Relaxed structures from a DFT study of one V atom on free-standing monolayer h-BN with a four-atom hole (one N and its three neighbours) whose 6 rim atoms each carry one H

They can include metastable forms and reference structures, such as a clean host or a free molecule. Learned potentials proposed many of the starting structures, and made any amorphous part.

A slab (B33H6N35V, net moment 1 μB), relaxed in r2SCAN+rVV10:
75
Lattice="14.9964 0 0 -7.4982 12.9873 0 0 0 14" pbc="T T F"
H 1.289 1.324 5.687
H 13.726 1.265 5.852
N -1.266 2.26 6.011
N 1.256 2.262 6.057
B -0.016 2.95 6.093
B 2.536 2.902 6.34
N 0.014 4.365 6.332
B 12.502 2.887 6.418
B 1.274 5.064 6.442
N 3.765 2.151 6.474
N -2.484 4.329 6.524
N 2.526 4.338 6.46
B -1.241 5.062 6.475
N -2.461 12.971 6.549
B 3.786 0.703 6.593
B 6.282 0.709 6.572
N 6.273 2.154 6.605
B 5.021 2.874 6.567
N 5.022 4.318 6.631
B 3.777 5.048 6.604
N -1.229 6.492 6.582
N 1.275 6.494 6.561
B 0.023 7.211 6.589
N 0.027 8.648 6.632
B -1.222 9.366 6.639
N -1.212 10.807 6.614
H 7.989 11.289 6.64
B -2.457 11.525 6.611
B 0.032 11.532 6.63
N 0.032 12.975 6.609
B 8.777 0.708 6.687
N 11.291 2.141 6.694
N 8.777 2.152 6.701
B 7.525 2.874 6.679
B 10.033 2.868 6.701
N 7.521 4.316 6.736
N 10.022 4.314 6.705
B 6.272 5.039 6.744
B 11.268 5.041 6.67
N -3.725 6.48 6.736
N 3.773 6.484 6.7
B -2.477 7.203 6.672
B 2.525 7.207 6.67
N -2.468 8.639 6.679
N 2.52 8.643 6.748
B -3.716 9.351 6.729
B 1.274 9.368 6.689
N -3.689 10.785 6.671
N 1.275 10.809 6.696
B -4.928 11.496 6.732
B 8.771 5.038 6.766
N 8.768 6.481 6.849
B 5.019 7.201 6.843
B 10.022 7.198 6.827
N -4.969 8.636 6.848
N -6.153 10.774 6.765
B 2.516 11.529 6.825
N -4.901 12.917 6.761
N 2.521 12.973 6.799
B 11.266 0.707 6.942
N 6.27 6.479 6.861
B 7.518 7.208 6.935
B 3.76 9.358 6.915
B 8.773 9.358 6.91
N 5.008 8.634 6.984
N 3.744 10.796 6.988
H 1.752 0.365 7.115
N 7.513 8.653 7.077
B 6.242 9.345 7.241
B 4.947 11.503 7.346
N 4.921 12.938 7.347
H 13.249 0.447 7.649
N 6.122 10.728 7.623
H 6.913 11.194 8.038
V 0.785 2.16 8.313

A slab (B33H6N35V, net moment 3 μB), relaxed in r2SCAN+rVV10:
75
Lattice="14.9964 0 0 -7.4982 12.9873 0 0 0 14" pbc="T T F"
H 1.294 1.396 5.363
N 1.277 2.329 5.741
H 13.715 1.284 5.766
N -1.253 2.264 6.002
B 0.014 2.933 6.04
B 2.531 2.916 6.151
N 3.759 2.162 6.322
B 12.511 2.884 6.424
N 0.02 4.339 6.433
N 2.53 4.342 6.397
B 3.775 0.718 6.484
B 6.273 0.714 6.529
N 6.268 2.159 6.535
B 5.015 2.88 6.465
N 5.022 4.324 6.549
B 1.286 5.063 6.484
H 7.97 11.276 6.533
N -2.472 12.979 6.507
B 7.52 2.877 6.625
N -2.486 4.326 6.557
B -1.244 5.055 6.564
B 3.777 5.051 6.553
N 1.271 6.493 6.611
N -1.224 10.812 6.635
B -2.469 11.535 6.607
B 0.022 11.535 6.639
N 0.024 12.978 6.592
B 8.77 0.711 6.665
N 11.29 2.141 6.669
N 8.774 2.154 6.663
B 10.03 2.869 6.675
N 7.519 4.32 6.683
N 10.019 4.316 6.688
B 6.27 5.043 6.685
B 8.768 5.041 6.736
B 11.264 5.042 6.686
N -1.231 6.489 6.654
N 3.769 6.486 6.69
B -2.482 7.206 6.72
B 0.019 7.211 6.653
B 2.521 7.209 6.691
N -2.476 8.644 6.717
N 0.018 8.649 6.683
B -3.725 9.363 6.743
B -1.23 9.371 6.679
B 1.266 9.37 6.723
N -6.167 10.783 6.703
N -3.705 10.8 6.673
N 1.265 10.811 6.715
B -4.948 11.519 6.678
N -4.921 12.944 6.657
N -3.729 6.482 6.763
N 6.267 6.483 6.821
N 8.764 6.485 6.826
B 5.015 7.202 6.822
B 10.018 7.203 6.828
N -4.976 8.643 6.845
N 2.512 8.645 6.77
B 2.508 11.531 6.827
N 2.514 12.975 6.785
H 1.726 0.454 6.862
B 11.259 0.708 6.917
B 7.514 7.211 6.902
B 3.754 9.36 6.917
B 8.766 9.365 6.875
N 5.003 8.636 6.97
N 7.508 8.657 7.04
N 3.738 10.8 6.986
B 6.238 9.347 7.209
B 4.946 11.507 7.322
N 4.919 12.942 7.315
H 13.243 0.466 7.591
N 6.124 10.732 7.586
H 6.928 11.19 7.98
V 0.085 3.798 8.637

A slab (B33H6N35V, net moment 3 μB), relaxed in r2SCAN+rVV10:
75
Lattice="14.9964 0 0 -7.4982 12.9873 0 0 0 14" pbc="T T F"
H 1.209 1.387 5.273
H 13.664 1.282 5.696
N 1.207 2.315 5.663
N -1.308 2.264 5.923
B -0.054 2.956 5.912
B 2.464 2.927 6.011
N 3.699 2.177 6.17
N -0.044 4.362 6.22
N 2.462 4.352 6.228
B 4.957 2.895 6.307
B 12.454 2.892 6.31
B 1.209 5.071 6.283
N 4.967 0.004 6.418
B 6.22 0.728 6.416
B 3.728 0.754 6.414
N 6.208 2.17 6.395
N 4.96 4.336 6.373
N 12.455 4.334 6.421
B -1.294 5.062 6.375
B 3.71 5.06 6.374
N 1.208 6.503 6.425
H 7.894 11.285 6.376
N 7.462 0.001 6.475
B 8.711 0.721 6.544
N 8.713 2.164 6.535
B 7.461 2.888 6.481
B 9.971 2.878 6.547
N 7.458 4.33 6.521
N 9.96 4.324 6.544
B 11.208 5.049 6.535
B 6.208 5.053 6.511
N -1.293 6.498 6.477
N 3.706 6.496 6.505
B -2.541 7.212 6.549
B -0.043 7.219 6.476
B 2.456 7.217 6.512
N -0.044 8.659 6.523
B -1.291 9.378 6.529
N -3.771 10.808 6.532
N -1.284 10.821 6.508
N 8.76 10.79 6.503
B -2.527 11.542 6.506
B -0.039 11.545 6.516
N 11.23 2.15 6.559
B 8.708 5.049 6.574
N 6.205 6.492 6.64
N 8.703 6.493 6.649
N 11.206 6.49 6.593
B 4.952 7.211 6.64
B 9.956 7.209 6.649
N -2.539 8.653 6.553
N 2.45 8.654 6.605
B -3.788 9.365 6.577
B 1.204 9.379 6.57
N 1.203 10.821 6.579
B -5.02 11.514 6.562
B 7.451 7.219 6.72
N 9.956 8.651 6.657
B 8.7 9.368 6.682
B 2.446 11.54 6.695
N -4.97 12.956 6.675
N 2.453 12.984 6.666
H 1.662 0.474 6.79
B 11.197 0.717 6.804
N 4.941 8.644 6.796
B 3.69 9.368 6.756
N 3.676 10.806 6.843
N 7.445 8.665 6.854
B 6.175 9.353 7.037
B 4.884 11.51 7.187
N 4.854 12.944 7.201
N 6.065 10.734 7.432
H 13.181 0.463 7.472
H 6.865 11.181 7.85
V -4.044 12.777 8.727

A slab (B33H6N35V, net moment 1 μB), relaxed in r2SCAN+rVV10:
75
Lattice="14.9964 0 0 -7.4982 12.9873 0 0 0 14" pbc="T T F"
H 1.276 1.335 5.518
N 1.27 2.301 5.8
H 13.73 1.23 6.09
B 0.027 2.931 6.125
B 2.523 2.906 6.18
N -1.224 2.216 6.312
N 3.747 2.153 6.381
N 0.008 4.348 6.389
N 2.516 4.337 6.381
B 1.268 5.059 6.429
B 5.003 2.872 6.506
B 3.763 5.043 6.543
B 3.761 0.712 6.57
B 6.259 0.706 6.569
N 6.256 2.151 6.583
B 12.502 2.87 6.63
N -2.491 4.315 6.646
N 5.01 4.317 6.569
B -1.246 5.048 6.557
N -1.245 6.481 6.631
N 1.258 6.488 6.556
B 0.005 7.204 6.608
B 2.507 7.201 6.649
N 0.003 8.641 6.644
N -1.239 10.804 6.637
B -2.485 11.527 6.645
B 0.006 11.527 6.642
N -2.487 12.972 6.556
N 0.009 12.97 6.619
B 8.754 0.701 6.718
N 8.76 2.145 6.741
B 7.507 2.868 6.685
N 7.507 4.311 6.742
B 6.257 5.035 6.721
N 3.757 6.479 6.666
B -2.495 7.198 6.725
N -2.492 8.636 6.723
N 2.498 8.636 6.735
B -1.246 9.362 6.666
B 1.251 9.361 6.689
N -3.72 10.794 6.736
N 1.249 10.802 6.702
H 7.956 11.288 6.749
N 11.276 2.128 6.837
B 10.016 2.859 6.788
N 10.01 4.305 6.784
B 8.755 5.032 6.808
B 11.254 5.033 6.758
N 11.255 6.474 6.799
B 5.001 7.193 6.829
B -3.741 9.355 6.787
B -4.96 11.515 6.806
B 2.489 11.517 6.849
N -4.93 12.942 6.8
N 2.495 12.962 6.845
N 6.253 6.474 6.854
N 8.752 6.476 6.89
B 10.004 7.195 6.88
N 10.005 8.635 6.908
B 3.736 9.346 6.917
N -6.18 10.782 6.865
B 7.499 7.203 6.961
N 4.986 8.624 6.99
B 8.751 9.359 6.981
N 3.716 10.781 7.014
H 1.728 0.446 7.065
B 11.233 0.687 7.054
N 7.492 8.646 7.125
B 6.214 9.329 7.285
B 4.907 11.474 7.425
N 4.871 12.906 7.477
N 6.081 10.7 7.704
H 13.171 0.397 7.885
H 6.862 11.157 8.147
V -0.561 2.412 8.482

A slab (B33H6N35V, net moment 1 μB), relaxed in r2SCAN+rVV10:
75
Lattice="14.9964 0 0 -7.4982 12.9873 0 0 0 14" pbc="T T F"
H 1.302 1.386 5.563
N 1.273 2.308 5.984
H 13.7 1.26 6.117
B 0 2.966 6.244
N -1.231 2.229 6.411
B 2.518 2.918 6.442
N 0.001 4.372 6.512
N 2.508 4.349 6.605
B 1.257 5.078 6.596
N 3.736 2.163 6.692
B -1.252 5.065 6.703
N 1.25 6.507 6.718
N 5 0.01 6.847
N 7.499 0.005 6.812
B 6.254 0.729 6.803
N 6.25 2.172 6.821
B 4.999 2.892 6.766
B 12.506 2.883 6.766
N -2.491 4.327 6.806
N 5.003 4.335 6.807
B 3.755 5.062 6.771
N -1.253 6.501 6.786
B -0.003 7.223 6.764
B 2.499 7.22 6.829
N -0.006 8.662 6.803
B -1.255 9.382 6.847
N -1.249 10.827 6.841
B -0.001 11.548 6.827
B 8.751 0.722 6.901
N 8.759 2.166 6.931
B 7.507 2.891 6.897
B 11.254 5.049 6.932
B 6.252 5.056 6.943
N 3.75 6.498 6.87
B -2.502 7.217 6.895
N -2.502 8.658 6.906
N 2.489 8.655 6.904
B 1.244 9.381 6.852
N 1.24 10.822 6.865
B -2.489 11.549 6.91
B 3.761 0.739 6.956
N 11.281 2.148 6.999
B 10.019 2.878 6.966
N 7.503 4.332 6.954
N 10.007 4.325 6.966
B 8.753 5.053 7.007
N -3.746 6.492 6.975
B 4.994 7.215 7.038
B -3.749 9.376 7.014
N -3.726 10.822 7.02
B 2.482 11.538 7.017
N 2.489 12.983 7.014
N 6.248 6.495 7.072
N 8.747 6.498 7.098
B 10 7.214 7.081
N -4.997 8.655 7.133
B 3.728 9.365 7.1
B 11.233 0.705 7.23
B 7.493 7.226 7.186
N 4.978 8.645 7.192
N -6.164 10.809 7.236
N 3.703 10.799 7.189
H 7.983 11.352 7.21
B -4.954 11.539 7.21
B 8.748 9.379 7.261
N 2.552 0.015 7.384
N 7.485 8.668 7.373
B 6.201 9.354 7.522
B 4.886 11.493 7.628
N 4.855 12.924 7.672
V 0.574 1.08 7.753
N 6.049 10.716 7.95
H 13.181 0.394 8.064
H 2.298 0.238 8.386
H 6.79 11.204 8.437

A slab (B33H6N35V, net moment 3 μB), relaxed in r2SCAN+rVV10:
75
Lattice="14.9964 0 0 -7.4982 12.9873 0 0 0 14" pbc="T T F"
V -4.834 12.567 5.14
H 1.218 1.5 6.163
H 13.691 1.328 6.68
N 1.228 2.361 6.699
N -1.284 2.292 6.975
B -0.029 2.985 6.995
B 2.489 2.94 7.087
N 3.727 2.178 7.217
B 3.757 0.731 7.296
B 4.982 2.892 7.398
B 12.481 2.902 7.397
N -0.018 4.369 7.389
N 2.489 4.352 7.392
H 7.935 11.252 7.353
N -4.964 12.933 7.356
N -2.501 12.986 7.423
B 6.245 0.723 7.473
N 6.234 2.167 7.473
N 4.986 4.332 7.519
B 1.237 5.072 7.467
B 3.737 5.057 7.543
B -4.985 11.497 7.515
N 7.49 0 7.568
H 1.685 0.455 7.556
B 8.739 0.72 7.638
N 8.74 2.163 7.628
N 11.257 2.152 7.63
B 7.487 2.886 7.582
B 9.998 2.878 7.644
N 12.482 4.338 7.569
B -1.267 5.065 7.554
N 1.235 6.501 7.636
N -6.208 10.777 7.598
N -3.736 10.803 7.624
N -1.257 10.822 7.636
B -2.499 11.541 7.56
B -0.01 11.545 7.635
N 7.485 4.327 7.651
N 9.987 4.324 7.675
B 6.234 5.049 7.659
B 8.735 5.047 7.717
B 11.235 5.049 7.691
N -1.264 6.498 7.687
N 3.733 6.492 7.695
B -2.512 7.211 7.748
B -0.015 7.218 7.684
B 2.484 7.215 7.709
N -2.508 8.652 7.745
N -0.016 8.659 7.72
B -3.756 9.364 7.735
B -1.263 9.379 7.702
B 1.232 9.379 7.746
N 1.231 10.821 7.725
N 6.232 6.488 7.804
N 8.731 6.49 7.814
N 11.235 6.489 7.779
B 4.979 7.208 7.814
B 9.985 7.207 7.826
N 9.987 8.649 7.832
N 2.477 8.653 7.791
B 8.73 9.364 7.824
B 2.475 11.541 7.818
N 2.482 12.985 7.763
B 11.229 0.719 7.871
B 7.479 7.215 7.879
B 3.72 9.368 7.916
N 4.969 8.642 7.958
N 7.475 8.662 8
N 3.705 10.808 7.972
B 6.207 9.356 8.165
N 4.895 12.952 8.247
B 4.921 11.519 8.268
H 13.234 0.475 8.465
N 6.104 10.749 8.513
H 6.926 11.215 8.86

A slab (B33H6N35V, net moment 1 μB), relaxed in r2SCAN+rVV10:
75
Lattice="14.9964 0 0 -7.4982 12.9873 0 0 0 14" pbc="T T F"
H 1.412 1.765 5.5
H 13.784 1.454 5.741
N -1.251 2.363 6.189
V -6.336 12.894 6.336
N 1.284 2.251 6.415
B 0.002 2.973 6.5
B 12.484 2.923 6.613
H 6.938 11.249 6.608
N 11.252 2.161 6.773
B 11.237 0.712 6.928
B 2.503 2.887 6.944
B 10 2.878 6.944
N 12.484 4.34 6.919
N 8.744 2.158 7.04
N -0.005 4.338 6.959
N 9.989 4.324 7.037
B -1.262 5.052 7.024
N 6.153 10.762 7.043
N 4.926 12.923 7.028
N 2.482 12.976 7.03
H 13.322 0.392 7.075
B 8.738 0.712 7.062
B 7.494 2.877 7.138
B 1.24 5.043 7.128
B 11.237 5.049 7.065
B 4.939 11.502 7.093
B 6.246 0.711 7.23
N 3.716 2.141 7.232
N 6.238 2.155 7.205
B 4.984 2.87 7.226
N 2.49 4.313 7.151
N 4.989 4.313 7.24
N 7.491 4.321 7.178
B 6.243 5.041 7.249
B 8.742 5.044 7.166
N -1.26 6.483 7.202
N 11.238 6.486 7.221
N 1.231 10.808 7.238
N 3.701 10.79 7.217
B -0.008 11.534 7.239
B 2.475 11.533 7.165
N -0.009 12.977 7.162
B 3.739 5.035 7.27
N 1.238 6.475 7.267
N 6.243 6.485 7.32
N 8.742 6.487 7.284
B -2.507 7.203 7.261
B -0.01 7.2 7.265
B 2.486 7.195 7.328
B 7.494 7.215 7.343
B 9.992 7.206 7.315
N -0.01 8.642 7.312
N 2.479 8.634 7.33
B -1.253 9.365 7.342
B 1.237 9.365 7.297
B 3.725 9.355 7.306
B 6.228 9.362 7.279
N -1.249 10.81 7.341
N 3.736 6.472 7.351
B 4.986 7.198 7.364
N -2.501 8.642 7.363
N 4.979 8.635 7.367
N 7.498 8.666 7.417
N -2.494 12.978 7.388
B 3.77 0.721 7.534
N 9.999 8.647 7.464
B -3.741 9.36 7.483
B -2.482 11.533 7.455
B 8.754 9.365 7.589
N -3.713 10.8 7.617
N -6.157 10.784 7.925
B -4.917 11.508 7.924
N -4.866 12.96 8.053
H 7.99 11.22 8.26
H 1.871 0.474 8.5

A slab (B33H6N35V, net moment 3 μB), relaxed in r2SCAN+rVV10:
75
Lattice="14.9964 0 0 -7.4982 12.9873 0 0 0 14" pbc="T T F"
V 6.031 11.232 5.683
H 1.269 1.419 5.959
H 13.744 1.306 6.351
N 1.277 2.339 6.371
N -1.238 2.274 6.649
B 0.018 2.969 6.648
B 2.534 2.927 6.752
N 3.77 2.172 6.916
H 8.066 11.308 6.889
N 0.029 4.365 7.002
N 2.533 4.352 7.005
N 5.041 0.004 7.143
B 3.789 0.73 7.084
N 6.277 2.172 7.142
B 5.023 2.891 7.056
B 12.527 2.895 7.052
N 5.03 4.336 7.13
B 1.282 5.071 7.074
B 3.78 5.058 7.146
B 6.284 0.727 7.164
B 7.529 2.891 7.225
N -2.468 4.335 7.193
B -1.22 5.062 7.165
B 6.279 5.054 7.248
N 1.281 6.502 7.239
N -6.131 10.792 7.24
N -4.901 12.947 7.233
N 7.53 0.005 7.253
B 8.774 0.727 7.32
N 8.781 2.169 7.287
N 11.298 2.156 7.301
B 10.039 2.883 7.292
N 7.529 4.334 7.257
N 10.032 4.328 7.292
B 8.78 5.052 7.314
B 11.282 5.05 7.305
N -1.217 6.497 7.293
N 3.778 6.496 7.288
B 0.031 7.218 7.298
B 2.527 7.216 7.317
B -1.216 9.381 7.349
N -3.678 10.808 7.322
N -1.209 10.824 7.309
B -4.913 11.526 7.266
B -2.449 11.549 7.262
B 0.03 11.55 7.316
H 1.725 0.443 7.36
N -3.714 6.49 7.383
N 6.278 6.497 7.362
N 8.778 6.496 7.389
B -2.465 7.212 7.36
B 5.024 7.21 7.386
B 7.528 7.22 7.428
B 10.034 7.212 7.421
N -4.957 8.652 7.446
N -2.459 8.652 7.376
N 0.031 8.659 7.354
N 2.52 8.655 7.426
B -3.703 9.371 7.382
B 1.273 9.381 7.397
B 8.791 9.376 7.406
N 1.27 10.824 7.405
N 10.013 0.005 7.468
N 5.013 8.649 7.532
N 7.526 8.669 7.524
B 3.757 9.37 7.547
B 2.502 11.55 7.514
B 11.256 0.735 7.577
B 6.261 9.358 7.657
N 3.733 10.811 7.658
N 6.174 10.786 7.941
B 4.942 11.544 7.903
N 4.914 12.971 7.987
H 13.271 0.487 8.149
H 7.002 11.225 8.317

A slab (B33H6N35V, net moment 3 μB), relaxed in r2SCAN+rVV10:
75
Lattice="14.9964 0 0 -7.4982 12.9873 0 0 0 14" pbc="T T F"
V -5.129 12.263 5.521
H 13.719 1.458 5.853
H 1.244 1.373 6.117
N -1.284 2.363 6.294
N 1.231 2.308 6.522
B -0.026 2.993 6.572
B 12.459 2.934 6.712
N 11.229 2.169 6.872
B 2.465 2.908 6.944
H 7.008 11.261 6.936
B 11.216 0.723 7.018
B 9.975 2.885 7.036
N -0.031 4.372 6.982
N 12.462 4.351 7.005
B 8.716 0.719 7.118
N 8.72 2.163 7.108
N 9.967 4.328 7.142
B -1.284 5.072 7.078
B 1.22 5.066 7.146
N 4.917 12.941 7.135
N 2.464 12.985 7.091
B 6.219 0.718 7.241
N 3.692 2.151 7.163
N 6.211 2.159 7.214
B 4.954 2.877 7.21
B 7.467 2.882 7.189
N 2.468 4.338 7.151
B 11.216 5.053 7.166
N 6.163 10.779 7.201
B 2.463 11.542 7.211
B 4.943 11.518 7.194
N -0.032 12.984 7.2
H 13.284 0.446 7.25
N 4.964 4.321 7.256
N 7.467 4.324 7.255
B 3.716 5.048 7.278
B 6.217 5.045 7.311
B 8.718 5.045 7.275
N -1.28 6.499 7.26
N 1.22 6.498 7.294
N 11.219 6.487 7.329
B -2.527 7.209 7.346
B -0.029 7.217 7.306
B 1.221 9.378 7.331
N 1.216 10.821 7.275
N 3.698 10.805 7.263
B -0.029 11.542 7.274
B 3.721 0.718 7.371
N 3.718 6.487 7.378
N 6.221 6.488 7.413
N 8.72 6.483 7.427
B 2.469 7.211 7.355
B 4.968 7.207 7.428
N -2.52 8.647 7.44
N 4.967 8.648 7.441
N -0.028 8.657 7.352
N 2.467 8.651 7.361
B -1.274 9.374 7.389
B 3.715 9.369 7.353
B 6.222 9.368 7.428
N -1.274 10.818 7.367
B -2.515 11.536 7.442
N -2.527 12.981 7.355
B 7.472 7.212 7.491
B 9.973 7.2 7.452
N 9.984 8.633 7.615
N 7.477 8.659 7.616
B -3.762 9.353 7.567
N -3.749 10.8 7.608
N -4.978 12.933 7.691
B 8.742 9.342 7.816
H 1.688 0.476 7.912
B -4.985 11.491 7.874
N -6.152 10.73 8.197
H 8.004 11.207 8.479

A slab (B33H6N35), relaxed in r2SCAN+rVV10:
74
Lattice="14.9964 0 0 -7.4982 12.9873 0 0 0 14" pbc="T T F"
H 1.263 1.385 5.725
H 13.711 1.275 6.133
N 1.254 2.312 6.117
N -1.261 2.251 6.382
B -0.005 2.944 6.379
B 2.511 2.906 6.495
N 3.743 2.149 6.66
N 0.002 4.344 6.714
N 2.508 4.33 6.735
B 3.761 0.706 6.814
B 4.998 2.867 6.797
B 12.501 2.874 6.777
B 1.256 5.05 6.786
H 7.957 11.259 6.817
N -2.486 12.967 6.839
B 6.259 0.702 6.864
N 6.252 2.146 6.869
N 5.005 4.311 6.879
N 12.502 4.314 6.906
B -1.248 5.042 6.869
B 3.756 5.037 6.882
N 1.254 6.481 6.933
B -2.483 11.522 6.935
N 0.008 12.967 6.93
B 8.755 0.699 7.005
N 8.758 2.142 7.002
N 11.276 2.129 7.019
B 7.505 2.865 6.958
B 10.016 2.857 7.016
N 7.504 4.307 7.01
N 10.006 4.303 7.026
B 6.253 5.03 7.009
B 11.254 5.028 7.023
N -1.246 6.477 6.978
N 3.753 6.473 7.013
B -2.494 7.192 7.045
B 0.003 7.198 6.976
B 2.503 7.195 7.016
N -2.491 8.632 7.043
N 0.003 8.638 7.013
B -1.245 9.358 7.007
N -6.182 10.767 7
N -3.719 10.786 6.994
N -1.238 10.801 6.966
B -4.962 11.503 6.99
B 0.007 11.524 6.975
N -4.934 12.927 6.98
B 8.754 5.028 7.063
N 6.251 6.47 7.138
N 8.75 6.472 7.144
N 11.253 6.469 7.089
B 4.998 7.189 7.14
B 10.004 7.189 7.146
N 2.496 8.632 7.1
B -3.739 9.349 7.062
B 1.25 9.358 7.054
N 1.25 10.8 7.051
N 2.498 12.963 7.129
H 1.709 0.436 7.162
B 7.498 7.198 7.214
N 10.006 8.63 7.158
B 3.737 9.346 7.244
B 8.751 9.35 7.178
B 2.491 11.519 7.165
B 11.243 0.697 7.26
N 4.987 8.622 7.289
N 7.493 8.644 7.344
N 3.721 10.786 7.32
B 6.224 9.333 7.518
B 4.931 11.492 7.649
N 4.902 12.926 7.653
H 13.233 0.447 7.904
N 6.113 10.718 7.896
H 6.925 11.175 8.275
